Relaxed structures from a DFT study of these cases:
- octylphosphonic acid adsorbed on methylated amorphous SiO2 (a model of SiOCH), with 2.8 Si-CH3 and 1.4 OH per nm²
- the reaction OH* + OctPO3H2 → C8H18O3P* + H2O (OctPO3H2 = octylphosphonic acid) on methylated amorphous SiO2 (a model of SiOCH), with 2.8 Si-CH3 and 1.4 OH per nm²
- the reaction OctPO3H2 → C8H18O3P* + H* (by O-H scission, opening one of the surface's Si-O bonds; OctPO3H2 = octylphosphonic acid) on methylated amorphous SiO2 (a model of SiOCH), with 2.8 Si-CH3 and 1.4 OH per nm²

They can include metastable forms and reference structures, such as a clean host or a free molecule. Learned potentials proposed many of the starting structures, and made any amorphous part.

A slab (C8H40O112Si58), relaxed in r2SCAN+rVV10 with the first 68 atoms held:
218
Lattice="16.9037 0 0 -0.0083 17.1644 0 0 0 35" pbc="T T F"
H 10.616 1.342 6
H 2.16 9.924 6
H 2.668 0.668 6.221
H 15.612 7.37 6.189
H 7.798 8.538 6.236
H 11.116 9.25 6.221
H 7.156 15.952 6.189
H 16.246 17.12 6.236
O 8.445 7.943 6.618
O 16.893 16.526 6.618
O 2.127 1.013 6.933
O 10.575 9.595 6.933
O 16.772 5.327 7.092
O 8.316 13.909 7.092
H 2.018 3.974 7.212
H 10.465 12.556 7.212
Si 10.798 1.414 7.449
Si 15.903 6.655 7.436
Si 2.342 9.997 7.449
Si 7.447 15.237 7.436
O 12.301 2.023 7.744
Si 9.534 8.569 7.654
O 3.845 10.606 7.744
Si 1.078 17.151 7.654
H 5.013 0.811 7.884
H 13.46 9.394 7.884
Si 1.007 4.649 8.027
Si 9.455 13.231 8.027
O 9.667 2.399 8.086
O 14.518 6.223 8.148
O 2.218 8.501 8.092
O 1.211 10.981 8.086
O 6.062 14.805 8.148
O 10.665 17.083 8.092
O 10.306 7.273 8.21
O 1.85 15.855 8.21
O 16.693 7.598 8.481
O 8.237 16.18 8.481
O 14.925 2.126 8.704
O 6.469 10.708 8.704
O 0.374 0.865 8.784
O 1.732 5.892 8.81
O 8.822 9.447 8.784
O 10.179 14.474 8.81
O 10.386 4.781 8.875
O 1.93 13.363 8.875
Si 13.327 1.973 9
O 0.263 3.551 8.951
Si 1.32 7.47 8.968
Si 4.871 10.555 9
O 8.71 12.133 8.951
Si 9.767 16.052 8.968
Si 16.445 2.143 9.301
Si 9.608 3.452 9.312
Si 10.824 6.255 9.346
Si 7.989 10.725 9.301
Si 1.152 12.034 9.312
Si 2.368 14.837 9.346
O 13.062 0.506 9.647
O 4.606 9.089 9.647
O 8.096 3.811 9.835
O 16.543 12.393 9.835
O 12.956 3.131 10.101
O 4.5 11.713 10.101
O 10.35 2.717 10.562
O 1.894 11.3 10.562
O 10.039 6.651 10.685
O 1.583 15.233 10.685
Si 5.177 0.87 9.331
Si 13.625 9.451 9.331
O 6.311 1.992 9.47
O 14.758 10.573 9.468
O 12.416 6.213 9.661
Si 14.005 6.524 9.67
O 3.959 14.795 9.662
Si 5.548 15.107 9.669
O 14.191 8.088 9.991
O 5.735 16.671 9.99
O 3.826 1.242 10.151
O 12.275 9.825 10.151
O 1.275 7.917 10.515
O 9.725 16.495 10.517
Si 7.003 2.901 10.582
Si 15.451 11.481 10.58
O 14.911 5.77 10.805
O 6.448 14.351 10.809
O 16.467 1.989 10.904
O 8.01 10.575 10.904
Si 13.214 0.102 11.213
Si 4.757 8.678 11.211
O 5.826 3.766 11.291
O 14.275 12.347 11.29
O 2.093 2.51 11.55
O 6.183 8.006 11.475
O 10.543 11.1 11.542
O 14.634 16.598 11.479
O 7.912 1.99 11.582
O 16.359 10.571 11.582
Si 3.275 1.401 11.668
Si 13.146 2.998 11.715
O 3.549 7.75 11.718
Si 11.718 9.983 11.666
Si 4.689 11.575 11.714
O 12 16.334 11.721
Si 9.471 2.359 11.92
Si 0.548 2.757 11.934
O 0.136 4.352 11.877
Si 1.016 10.938 11.918
Si 8.998 11.347 11.926
O 8.583 12.941 11.869
Si 15.485 4.879 12.036
Si 1.981 8.092 11.952
Si 7.027 13.46 12.036
Si 10.431 16.676 11.952
O 13.118 1.442 12.097
O 14.618 3.529 12.061
Si 10.062 7.358 12.134
O 4.66 10.021 12.095
O 6.159 12.11 12.071
Si 1.614 15.94 12.132
O 11.199 8.535 12.213
O 2.751 17.113 12.215
O 8.647 8.079 12.333
O 0.198 16.659 12.339
O 10.172 1.025 12.517
O 1.717 9.608 12.517
O 4.445 2.008 12.643
O 12.886 10.594 12.644
O 12.138 3.731 12.742
O 3.678 12.306 12.741
Si 5.173 3.473 12.755
Si 7.121 7.877 12.783
Si 13.621 12.053 12.752
Si 15.573 16.459 12.782
O 9.378 3.66 12.869
O 0.919 12.242 12.866
O 1.405 7.068 13.033
O 9.86 15.648 13.035
O 10.194 6.202 13.26
O 6.851 6.371 13.292
O 1.744 14.785 13.263
O 15.305 14.947 13.281
O 0.382 2.178 13.42
O 4.114 4.547 13.358
O 8.835 10.78 13.417
O 12.569 13.136 13.354
O 15.374 5.492 13.533
O 6.924 14.067 13.538
O 6.462 3.659 13.743
H 0.779 4.751 13.738
O 14.91 12.236 13.743
H 9.221 13.335 13.749
O 15.316 0.461 13.898
O 6.84 9.067 13.869
Si 9.673 4.827 13.961
Si 1.223 13.405 13.955
Si 15.285 13.721 14.344
Si 12.197 3.652 14.409
Si 6.832 5.143 14.354
Si 3.74 12.219 14.407
Si 16.172 1.729 14.506
Si 7.722 10.295 14.49
O 1.018 5.056 14.623
Si 1.618 6.577 14.575
O 9.476 13.638 14.631
Si 10.071 15.163 14.576
H 11.456 1.374 14.707
H 13.212 1.401 14.724
H 2.999 9.939 14.703
H 4.755 9.971 14.729
O 15.323 3.056 14.824
O 10.809 4.291 14.949
O 13.332 4.672 14.922
Si 14.951 4.65 14.905
Si 4.086 5.077 14.939
O 8.353 5.053 14.883
O 6.893 11.633 14.854
O 2.355 12.869 14.948
O 4.879 13.234 14.921
Si 6.497 13.224 14.907
O 16.805 13.641 14.88
Si 12.545 13.668 14.933
C 12.325 1.936 15.05
O 3.203 6.441 14.955
C 3.865 10.505 15.049
O 11.657 15.025 14.961
O 5.63 5.465 15.386
H 16.709 7.982 15.429
O 14.089 14.053 15.382
H 8.256 16.561 15.433
H 9.843 0.141 15.684
C 0.835 7.776 15.724
H 1.388 8.717 15.693
H 10.983 11.959 15.724
C 9.287 16.361 15.725
H 2.523 3.362 15.765
O 8.426 9.667 15.805
O 16.869 1.283 15.897
H 0.208 0.365 16.019
H 12.668 11.502 16.047
C 11.954 12.329 16.05
H 12.309 1.963 16.142
H 4.217 2.927 16.069
C 3.496 3.749 16.064
H 3.843 10.533 16.142
H 8.93 10.251 16.374
C 15.496 5.382 16.494
H 15.274 6.448 16.542
C 7.027 13.979 16.492
H 6.779 15.04 16.53
H 16.551 5.224 16.695
H 8.087 13.855 16.694
H 0.84 7.424 16.756
H 9.3 16.018 16.759
H 3.421 4.121 17.088
H 11.87 12.69 17.077
H 14.914 4.89 17.277
H 6.457 13.483 17.281

A slab (C16H57O114PSi58), relaxed in r2SCAN+rVV10 with the first 68 atoms held:
246
Lattice="16.9037 0 0 -0.0083 17.1644 0 0 0 35" pbc="T T F"
H 10.616 1.342 6
H 2.16 9.924 6
H 2.668 0.668 6.221
H 15.612 7.37 6.189
H 7.798 8.538 6.236
H 11.116 9.25 6.221
H 7.156 15.952 6.189
H 16.246 17.12 6.236
O 8.445 7.943 6.618
O 16.893 16.526 6.618
O 2.127 1.013 6.933
O 10.575 9.595 6.933
O 16.772 5.327 7.092
O 8.316 13.909 7.092
H 2.018 3.974 7.212
H 10.465 12.556 7.212
Si 10.798 1.414 7.449
Si 15.903 6.655 7.436
Si 2.342 9.997 7.449
Si 7.447 15.237 7.436
O 12.301 2.023 7.744
Si 9.534 8.569 7.654
O 3.845 10.606 7.744
Si 1.078 17.151 7.654
H 5.013 0.811 7.884
H 13.46 9.394 7.884
Si 1.007 4.649 8.027
Si 9.455 13.231 8.027
O 9.667 2.399 8.086
O 14.518 6.223 8.148
O 2.218 8.501 8.092
O 1.211 10.981 8.086
O 6.062 14.805 8.148
O 10.665 17.083 8.092
O 10.306 7.273 8.21
O 1.85 15.855 8.21
O 16.693 7.598 8.481
O 8.237 16.18 8.481
O 14.925 2.126 8.704
O 6.469 10.708 8.704
O 0.374 0.865 8.784
O 1.732 5.892 8.81
O 8.822 9.447 8.784
O 10.179 14.474 8.81
O 10.386 4.781 8.875
O 1.93 13.363 8.875
Si 13.327 1.973 9
O 0.263 3.551 8.951
Si 1.32 7.47 8.968
Si 4.871 10.555 9
O 8.71 12.133 8.951
Si 9.767 16.052 8.968
Si 16.445 2.143 9.301
Si 9.608 3.452 9.312
Si 10.824 6.255 9.346
Si 7.989 10.725 9.301
Si 1.152 12.034 9.312
Si 2.368 14.837 9.346
O 13.062 0.506 9.647
O 4.606 9.089 9.647
O 8.096 3.811 9.835
O 16.543 12.393 9.835
O 12.956 3.131 10.101
O 4.5 11.713 10.101
O 10.35 2.717 10.562
O 1.894 11.3 10.562
O 10.039 6.651 10.685
O 1.583 15.233 10.685
Si 5.177 0.872 9.333
Si 13.617 9.455 9.333
O 6.305 1.997 9.482
O 14.751 10.577 9.47
O 12.416 6.212 9.66
Si 14.005 6.526 9.67
O 3.96 14.795 9.664
Si 5.55 15.109 9.667
O 14.186 8.092 9.99
O 5.734 16.672 9.991
O 3.825 1.24 10.152
O 12.269 9.83 10.159
O 1.279 7.919 10.516
O 9.726 16.495 10.516
Si 7.006 2.905 10.59
Si 15.449 11.482 10.581
O 14.909 5.777 10.811
O 6.47 14.352 10.788
O 16.461 1.989 10.903
O 8.013 10.572 10.908
Si 13.216 0.101 11.212
Si 4.764 8.67 11.206
O 5.834 3.775 11.304
O 14.277 12.347 11.298
O 6.183 7.97 11.44
O 2.086 2.517 11.529
O 14.636 16.596 11.475
O 7.915 1.994 11.59
O 16.36 10.568 11.579
O 10.537 11.071 11.596
Si 3.263 1.407 11.663
Si 13.151 2.999 11.715
O 3.551 7.752 11.722
Si 11.727 9.966 11.684
Si 4.691 11.57 11.713
O 12.003 16.333 11.719
Si 9.478 2.358 11.922
Si 0.544 2.763 11.927
O 0.139 4.358 11.869
Si 1.013 10.942 11.916
O 8.583 12.921 11.902
Si 15.489 4.884 12.038
Si 1.983 8.101 11.951
Si 8.99 11.323 11.96
O 6.158 12.118 12.049
Si 7.03 13.464 12.024
Si 10.434 16.674 11.95
O 13.125 1.443 12.096
O 14.623 3.532 12.063
Si 10.072 7.349 12.14
O 4.684 10.013 12.091
Si 1.612 15.94 12.133
O 11.222 8.512 12.222
O 2.743 17.121 12.216
O 8.663 8.097 12.313
O 0.194 16.651 12.341
O 10.177 1.022 12.515
O 1.722 9.616 12.518
O 4.416 2.033 12.646
O 12.904 10.578 12.649
O 12.147 3.731 12.743
Si 7.137 7.862 12.738
O 3.677 12.289 12.746
Si 5.153 3.49 12.755
Si 13.625 12.044 12.761
Si 15.569 16.457 12.782
O 9.397 3.654 12.871
O 0.909 12.251 12.857
O 1.405 7.08 13.037
O 9.86 15.646 13.03
O 4.115 4.596 13.347
O 10.18 6.192 13.261
O 6.91 6.351 13.258
O 1.749 14.786 13.265
O 15.291 14.949 13.286
O 0.39 2.181 13.413
O 12.567 13.117 13.366
O 15.395 5.487 13.541
O 8.805 10.754 13.459
O 6.894 14.101 13.509
O 14.916 12.235 13.748
H 9.222 13.344 13.732
O 6.417 3.656 13.775
H 0.797 4.76 13.754
O 6.798 9.06 13.799
O 15.318 0.465 13.894
Si 9.686 4.817 13.975
Si 1.213 13.409 13.952
Si 6.86 5.137 14.335
Si 15.276 13.723 14.349
Si 12.21 3.646 14.411
Si 3.733 12.232 14.412
Si 16.187 1.722 14.504
Si 7.609 10.318 14.455
O 1.062 5.065 14.632
Si 1.625 6.6 14.579
O 9.46 13.643 14.62
Si 10.07 15.162 14.573
H 11.469 1.367 14.7
H 13.226 1.393 14.721
H 4.725 9.957 14.734
O 15.349 3.052 14.839
H 2.97 9.98 14.756
O 6.781 11.661 14.754
Si 14.966 4.644 14.912
O 13.35 4.661 14.921
O 8.352 4.97 14.881
Si 4.105 5.132 14.923
O 2.333 12.854 14.948
O 4.836 13.3 14.909
Si 6.456 13.265 14.875
Si 12.535 13.654 14.944
O 16.8 13.654 14.88
C 12.339 1.928 15.046
O 10.828 4.286 14.956
O 3.217 6.491 14.959
O 11.654 15.017 14.956
C 3.862 10.523 15.074
O 5.659 5.568 15.354
H 16.703 7.983 15.442
O 14.081 14.045 15.389
H 8.282 16.608 15.415
H 9.888 0.132 15.702
C 0.833 7.79 15.731
H 1.375 8.737 15.693
C 9.301 16.371 15.721
H 2.6 3.396 15.793
H 10.972 11.945 15.769
O -0.001 1.255 15.878
O 8.164 9.82 15.904
H 0.206 0.328 15.997
H 12.319 1.953 16.138
H 4.307 2.995 16.068
C 3.571 3.803 16.072
H 12.661 11.507 16.089
C 11.944 12.331 16.075
H 6.178 7.306 16.165
H 3.87 10.554 16.166
O 8.827 7.387 16.288
C 15.511 5.382 16.498
H 15.27 6.443 16.549
C 7.042 13.985 16.453
H 6.877 15.063 16.475
O 6.384 8.163 16.578
H 8.09 13.78 16.646
H 16.57 5.24 16.692
P 7.943 8.468 16.73
H 0.85 7.441 16.764
H 9.285 16.013 16.751
H 3.508 4.182 17.094
H 11.861 12.71 17.096
H 14.941 4.88 17.284
H 6.441 13.546 17.251
H 2.558 14.117 17.289
H 6.228 10.725 17.426
H 4.462 12.499 17.45
H 0.23 13.326 17.737
H 2.215 11.767 18.125
H 0.381 15.035 18.138
C 2.235 13.909 18.314
C 8.105 9.005 18.443
C 0.721 14.034 18.409
H 8.884 9.772 18.469
C 6.225 10.772 18.52
C 4.241 12.366 18.516
H 4.158 10.214 18.608
C 2.74 12.528 18.717
H 6.865 11.622 18.789
H 2.712 14.663 18.95
H 8.498 8.135 18.975
H 6.065 8.694 19.035
C 4.794 11.026 18.984
H 4.769 13.177 19.033
C 6.809 9.49 19.105
H 0.371 13.831 19.424
H 2.481 12.332 19.765
H 4.739 10.968 20.078
H 7.003 9.641 20.172

A slab (C16H57O114PSi58), relaxed in r2SCAN+rVV10 with the first 68 atoms held:
246
Lattice="16.9037 0 0 -0.0083 17.1644 0 0 0 35" pbc="T T F"
H 10.616 1.342 6
H 2.16 9.924 6
H 2.668 0.668 6.221
H 15.612 7.37 6.189
H 7.798 8.538 6.236
H 11.116 9.25 6.221
H 7.156 15.952 6.189
H 16.246 17.12 6.236
O 8.445 7.943 6.618
O 16.893 16.526 6.618
O 2.127 1.013 6.933
O 10.575 9.595 6.933
O 16.772 5.327 7.092
O 8.316 13.909 7.092
H 2.018 3.974 7.212
H 10.465 12.556 7.212
Si 10.798 1.414 7.449
Si 15.903 6.655 7.436
Si 2.342 9.997 7.449
Si 7.447 15.237 7.436
O 12.301 2.023 7.744
Si 9.534 8.569 7.654
O 3.845 10.606 7.744
Si 1.078 17.151 7.654
H 5.013 0.811 7.884
H 13.46 9.394 7.884
Si 1.007 4.649 8.027
Si 9.455 13.231 8.027
O 9.667 2.399 8.086
O 14.518 6.223 8.148
O 2.218 8.501 8.092
O 1.211 10.981 8.086
O 6.062 14.805 8.148
O 10.665 17.083 8.092
O 10.306 7.273 8.21
O 1.85 15.855 8.21
O 16.693 7.598 8.481
O 8.237 16.18 8.481
O 14.925 2.126 8.704
O 6.469 10.708 8.704
O 0.374 0.865 8.784
O 1.732 5.892 8.81
O 8.822 9.447 8.784
O 10.179 14.474 8.81
O 10.386 4.781 8.875
O 1.93 13.363 8.875
Si 13.327 1.973 9
O 0.263 3.551 8.951
Si 1.32 7.47 8.968
Si 4.871 10.555 9
O 8.71 12.133 8.951
Si 9.767 16.052 8.968
Si 16.445 2.143 9.301
Si 9.608 3.452 9.312
Si 10.824 6.255 9.346
Si 7.989 10.725 9.301
Si 1.152 12.034 9.312
Si 2.368 14.837 9.346
O 13.062 0.506 9.647
O 4.606 9.089 9.647
O 8.096 3.811 9.835
O 16.543 12.393 9.835
O 12.956 3.131 10.101
O 4.5 11.713 10.101
O 10.35 2.717 10.562
O 1.894 11.3 10.562
O 10.039 6.651 10.685
O 1.583 15.233 10.685
Si 5.174 0.87 9.33
Si 13.625 9.452 9.33
O 6.306 1.995 9.462
O 14.761 10.573 9.467
O 12.416 6.211 9.66
Si 14.005 6.525 9.67
O 3.959 14.796 9.662
Si 5.548 15.109 9.668
O 14.19 8.089 9.99
O 5.735 16.673 9.99
O 12.276 9.831 10.147
O 3.824 1.241 10.151
O 1.28 7.913 10.517
O 9.726 16.491 10.518
Si 7.003 2.897 10.576
Si 15.45 11.481 10.579
O 14.908 5.769 10.807
O 6.449 14.353 10.807
O 16.468 1.99 10.904
O 8.018 10.574 10.904
Si 13.216 0.098 11.211
Si 4.761 8.681 11.212
O 5.829 3.763 11.291
O 14.276 12.348 11.29
O 6.19 8.012 11.475
O 10.553 11.101 11.547
O 14.637 16.596 11.477
O 7.91 1.977 11.57
O 2.095 2.514 11.552
O 16.359 10.569 11.58
Si 3.273 1.4 11.669
Si 13.143 2.995 11.715
O 3.555 7.75 11.719
Si 11.728 9.979 11.668
Si 4.693 11.577 11.714
O 12.004 16.328 11.717
Si 9.468 2.345 11.913
Si 0.548 2.76 11.934
O 0.133 4.353 11.877
Si 1.014 10.937 11.916
Si 9.009 11.355 11.918
O 8.586 12.947 11.864
Si 15.482 4.88 12.039
Si 1.986 8.092 11.953
Si 7.028 13.461 12.033
Si 10.435 16.667 11.952
O 13.118 1.438 12.096
O 14.612 3.53 12.068
Si 10.076 7.356 12.138
O 4.662 10.022 12.096
O 6.168 12.105 12.059
Si 1.612 15.939 12.133
O 11.21 8.528 12.198
O 2.747 17.114 12.216
O 0.195 16.653 12.346
O 8.658 8.074 12.352
O 10.172 1.017 12.515
O 1.719 9.608 12.515
O 4.448 2.004 12.643
O 12.902 10.584 12.638
O 12.128 3.717 12.744
O 3.69 12.314 12.745
Si 5.179 3.466 12.754
Si 7.128 7.879 12.782
Si 13.626 12.046 12.754
Si 15.569 16.459 12.787
O 9.358 3.638 12.873
O 0.921 12.241 12.864
O 1.418 7.068 13.039
O 9.868 15.64 13.037
O 10.2 6.174 13.238
O 6.85 6.373 13.293
O 1.746 14.784 13.263
O 15.291 14.952 13.296
O 0.384 2.18 13.42
O 4.126 4.541 13.364
O 8.834 10.792 13.411
O 12.569 13.119 13.363
O 15.375 5.49 13.537
O 6.909 14.067 13.533
O 6.477 3.655 13.736
O 14.919 12.235 13.739
H 9.231 13.328 13.744
H 0.77 4.76 13.75
O 15.312 0.468 13.895
Si 9.688 4.81 13.942
O 6.846 9.073 13.867
Si 1.218 13.405 13.954
Si 6.829 5.14 14.344
Si 12.198 3.635 14.411
Si 3.74 12.225 14.41
Si 15.279 13.718 14.351
Si 16.176 1.728 14.508
Si 7.707 10.327 14.462
O 1.025 5.061 14.633
Si 1.629 6.581 14.582
O 9.457 13.638 14.631
Si 10.074 15.153 14.58
H 11.465 1.353 14.704
H 13.221 1.39 14.728
H 3.003 9.941 14.654
O 15.335 3.058 14.839
H 4.757 9.976 14.756
O 6.853 11.634 14.834
O 10.803 4.267 14.949
O 13.33 4.657 14.92
Si 14.949 4.652 14.91
Si 4.091 5.069 14.946
O 8.363 5.066 14.881
O 2.35 12.867 14.947
O 4.868 13.247 14.939
Si 6.488 13.234 14.909
Si 12.538 13.639 14.947
O 16.804 13.647 14.88
O 3.215 6.436 14.962
C 3.853 10.505 15.043
O 11.656 15.003 14.969
C 12.33 1.92 15.051
O 5.64 5.449 15.391
H 16.733 8.002 15.44
O 14.084 14.032 15.393
H 8.277 16.587 15.42
H 9.877 0.129 15.7
C 0.857 7.786 15.732
O 10.516 8.364 15.74
H 1.419 8.722 15.699
C 9.3 16.362 15.725
H 2.524 3.359 15.772
O 8.428 9.861 15.84
H 10.962 11.939 15.762
O 16.879 1.265 15.89
H 0.21 0.342 15.999
H 8.553 6.623 15.989
H 12.642 11.463 16.046
H 12.309 1.946 16.143
H 4.217 2.915 16.07
C 3.5 3.74 16.07
H 3.782 10.523 16.133
C 11.944 12.303 16.062
O 8.184 7.451 16.339
P 9.249 8.635 16.426
C 15.484 5.401 16.493
H 15.245 6.464 16.529
C 7.045 13.98 16.488
H 6.862 15.054 16.505
H 16.541 5.258 16.696
H 8.095 13.793 16.695
H 0.862 7.435 16.765
H 9.29 16.01 16.757
H 3.428 4.11 17.095
H 11.884 12.664 17.092
H 14.907 4.909 17.28
H 6.444 13.531 17.281
H 2.894 12.776 17.502
H 7.226 10.642 17.634
H 5.085 11.71 17.699
H 0.819 11.429 17.845
C 9.348 9.036 18.175
H 0.536 13.126 18.22
H 9.896 9.98 18.258
H 3.071 10.387 18.355
C 1.089 12.237 18.53
C 2.591 12.479 18.512
H 7.407 8.223 18.626
H 9.993 8.263 18.6
H 5.311 9.348 18.558
C 7.191 10.364 18.689
C 4.898 11.445 18.748
C 8.004 9.091 18.919
C 3.399 11.258 18.938
C 5.728 10.213 19.088
H 7.647 11.198 19.238
H 2.843 13.322 19.165
H 5.241 12.301 19.341
H 0.744 11.956 19.529
H 8.199 8.978 19.99
H 3.182 11.015 19.985
H 5.642 9.986 20.158

A slab (C16H59O115PSi58), relaxed in r2SCAN+rVV10 with the first 68 atoms held:
249
Lattice="16.9037 0 0 -0.0083 17.1644 0 0 0 35" pbc="T T F"
H 10.616 1.342 6
H 2.16 9.924 6
H 2.668 0.668 6.221
H 15.612 7.37 6.189
H 7.798 8.538 6.236
H 11.116 9.25 6.221
H 7.156 15.952 6.189
H 16.246 17.12 6.236
O 8.445 7.943 6.618
O 16.893 16.526 6.618
O 2.127 1.013 6.933
O 10.575 9.595 6.933
O 16.772 5.327 7.092
O 8.316 13.909 7.092
H 2.018 3.974 7.212
H 10.465 12.556 7.212
Si 10.798 1.414 7.449
Si 15.903 6.655 7.436
Si 2.342 9.997 7.449
Si 7.447 15.237 7.436
O 12.301 2.023 7.744
Si 9.534 8.569 7.654
O 3.845 10.606 7.744
Si 1.078 17.151 7.654
H 5.013 0.811 7.884
H 13.46 9.394 7.884
Si 1.007 4.649 8.027
Si 9.455 13.231 8.027
O 9.667 2.399 8.086
O 14.518 6.223 8.148
O 2.218 8.501 8.092
O 1.211 10.981 8.086
O 6.062 14.805 8.148
O 10.665 17.083 8.092
O 10.306 7.273 8.21
O 1.85 15.855 8.21
O 16.693 7.598 8.481
O 8.237 16.18 8.481
O 14.925 2.126 8.704
O 6.469 10.708 8.704
O 0.374 0.865 8.784
O 1.732 5.892 8.81
O 8.822 9.447 8.784
O 10.179 14.474 8.81
O 10.386 4.781 8.875
O 1.93 13.363 8.875
Si 13.327 1.973 9
O 0.263 3.551 8.951
Si 1.32 7.47 8.968
Si 4.871 10.555 9
O 8.71 12.133 8.951
Si 9.767 16.052 8.968
Si 16.445 2.143 9.301
Si 9.608 3.452 9.312
Si 10.824 6.255 9.346
Si 7.989 10.725 9.301
Si 1.152 12.034 9.312
Si 2.368 14.837 9.346
O 13.062 0.506 9.647
O 4.606 9.089 9.647
O 8.096 3.811 9.835
O 16.543 12.393 9.835
O 12.956 3.131 10.101
O 4.5 11.713 10.101
O 10.35 2.717 10.562
O 1.894 11.3 10.562
O 10.039 6.651 10.685
O 1.583 15.233 10.685
Si 5.165 0.879 9.33
Si 13.622 9.447 9.333
O 6.263 2.032 9.498
O 14.751 10.573 9.476
O 12.415 6.213 9.661
Si 14.008 6.519 9.675
O 3.96 14.807 9.663
Si 5.549 15.12 9.664
O 14.188 8.086 9.992
O 5.741 16.685 9.983
O 3.794 1.219 10.128
O 12.265 9.813 10.151
O 1.278 7.99 10.48
O 9.723 16.491 10.517
Si 6.983 2.935 10.597
Si 15.45 11.483 10.583
O 14.898 5.766 10.82
O 6.458 14.368 10.794
O 16.514 1.984 10.904
O 8.013 10.566 10.905
Si 13.217 0.096 11.21
Si 4.739 8.671 11.224
O 5.8 3.804 11.33
O 14.27 12.347 11.293
O 10.542 11.129 11.529
O 14.637 16.594 11.476
O 7.897 2.015 11.591
O 2.144 2.546 11.573
O 6.143 7.963 11.563
O 16.358 10.579 11.589
Si 3.284 1.392 11.657
Si 13.176 2.992 11.711
O 3.513 7.759 11.726
Si 11.702 9.998 11.66
Si 4.687 11.579 11.716
O 12.001 16.331 11.718
O 0.15 4.369 11.822
Si 9.471 2.35 11.911
Si 0.581 2.795 11.924
Si 1.942 8.119 11.938
Si 1.016 10.953 11.922
Si 8.995 11.358 11.922
O 8.575 12.947 11.869
Si 15.511 4.873 12.04
Si 7.023 13.481 12.027
Si 10.432 16.666 11.951
O 13.128 1.436 12.094
O 14.652 3.508 12.053
Si 10.064 7.333 12.145
O 4.679 10.023 12.094
O 6.152 12.134 12.06
Si 1.613 15.939 12.132
O 11.13 8.57 12.216
O 2.745 17.118 12.218
O 0.197 16.654 12.336
O 8.599 7.91 12.448
O 10.159 1.015 12.512
O 1.721 9.633 12.53
O 4.512 1.946 12.604
O 12.876 10.591 12.641
O 3.671 12.298 12.746
Si 5.219 3.408 12.808
O 12.175 3.714 12.753
Si 13.616 12.05 12.754
Si 15.574 16.462 12.782
O 9.42 3.656 12.853
O 1.227 7.079 12.908
Si 7.057 7.851 12.893
O 0.909 12.266 12.857
O 9.869 15.638 13.035
O 10.343 6.171 13.242
O 1.746 14.795 13.271
O 15.289 14.959 13.297
O 0.428 2.202 13.41
O 8.836 10.767 13.404
O 12.562 13.128 13.36
O 15.366 5.462 13.542
O 6.664 6.415 13.544
O 6.919 14.121 13.513
O 6.589 3.634 13.686
O 4.163 4.277 13.738
O 14.908 12.238 13.743
H 9.214 13.331 13.748
O 15.339 0.478 13.891
Si 9.783 4.809 13.93
O 6.859 9.091 13.937
Si 1.218 13.414 13.959
Si 15.276 13.722 14.35
Si 12.253 3.585 14.414
H 1.536 4.868 14.392
Si 6.917 5.075 14.418
Si 3.745 12.248 14.415
Si 16.235 1.72 14.496
Si 1.066 7.014 14.536
Si 7.717 10.372 14.508
H 11.519 1.292 14.649
O 9.454 13.637 14.633
Si 10.068 15.153 14.58
H 13.274 1.341 14.734
H 15.581 7.706 14.722
H 4.767 10.007 14.716
O 8.465 5.093 14.832
H 16.726 9.049 14.766
O 6.856 11.698 14.791
O 15.415 3.045 14.881
Si 15.003 4.632 14.934
O 0.905 5.412 14.874
H 3.027 9.98 14.916
O 4.859 13.318 14.885
Si 6.477 13.288 14.883
Si 12.535 13.645 14.945
O 16.799 13.653 14.882
C 12.367 1.861 15.032
O 10.864 4.231 14.954
O 13.38 4.59 14.954
H 11.915 8.36 14.979
O 2.347 12.876 14.951
O 11.648 15.005 14.977
O 2.452 7.669 15.096
C 16.544 8.028 15.115
C 3.925 10.567 15.113
Si 4.463 4.248 15.38
O 14.079 14.04 15.391
H 8.264 16.58 15.41
H 5.23 1.905 15.543
H 9.86 0.139 15.678
O 5.869 5.053 15.656
H 12.557 6.888 15.701
C 9.289 16.368 15.716
O 0.08 1.21 15.844
H 3.491 2.056 15.822
H 9.68 7.567 15.844
H 10.968 11.934 15.767
C 12.339 7.94 15.896
O 8.416 10.002 15.916
H 0.18 0.266 15.972
C 4.462 2.522 16.011
H 8.894 9.172 15.994
H 12.662 11.464 16.017
H 12.31 1.875 16.123
H 2.481 7.622 16.068
H 13.284 8.455 16.085
C 11.954 12.297 16.054
O 3.331 5.102 16.18
H 16.5 8.059 16.204
H 4.041 10.652 16.197
H 7.429 7.381 16.455
C 7.013 14.015 16.479
H 6.801 15.083 16.527
C 15.418 5.37 16.566
H 14.88 6.309 16.698
H 8.064 13.845 16.691
H 16.471 5.53 16.769
H 10.271 6.255 16.802
H 5.041 7.46 16.78
H 9.283 16.025 16.751
C 10.07 7.331 16.851
H 4.628 2.517 17.09
C 11.372 8.096 17.063
H 11.909 12.642 17.09
H 11.144 9.158 17.213
H 15.014 4.667 17.302
H 6.417 13.528 17.254
C 7.606 7.14 17.512
H 7.554 6.049 17.58
O 2.054 6.704 17.644
P 3.048 5.616 17.651
C 5.085 7.427 17.875
C 9.001 7.624 17.904
H 11.842 7.752 17.991
H 5.357 5.271 18.146
H 8.96 8.705 18.08
H 4.369 8.169 18.236
H 6.613 8.886 18.221
H 1.692 4.07 18.299
C 6.498 7.802 18.324
C 4.625 6.05 18.376
O 2.612 4.316 18.46
H 9.299 7.18 18.859
H 6.622 7.578 19.391
H 4.487 6.064 19.46
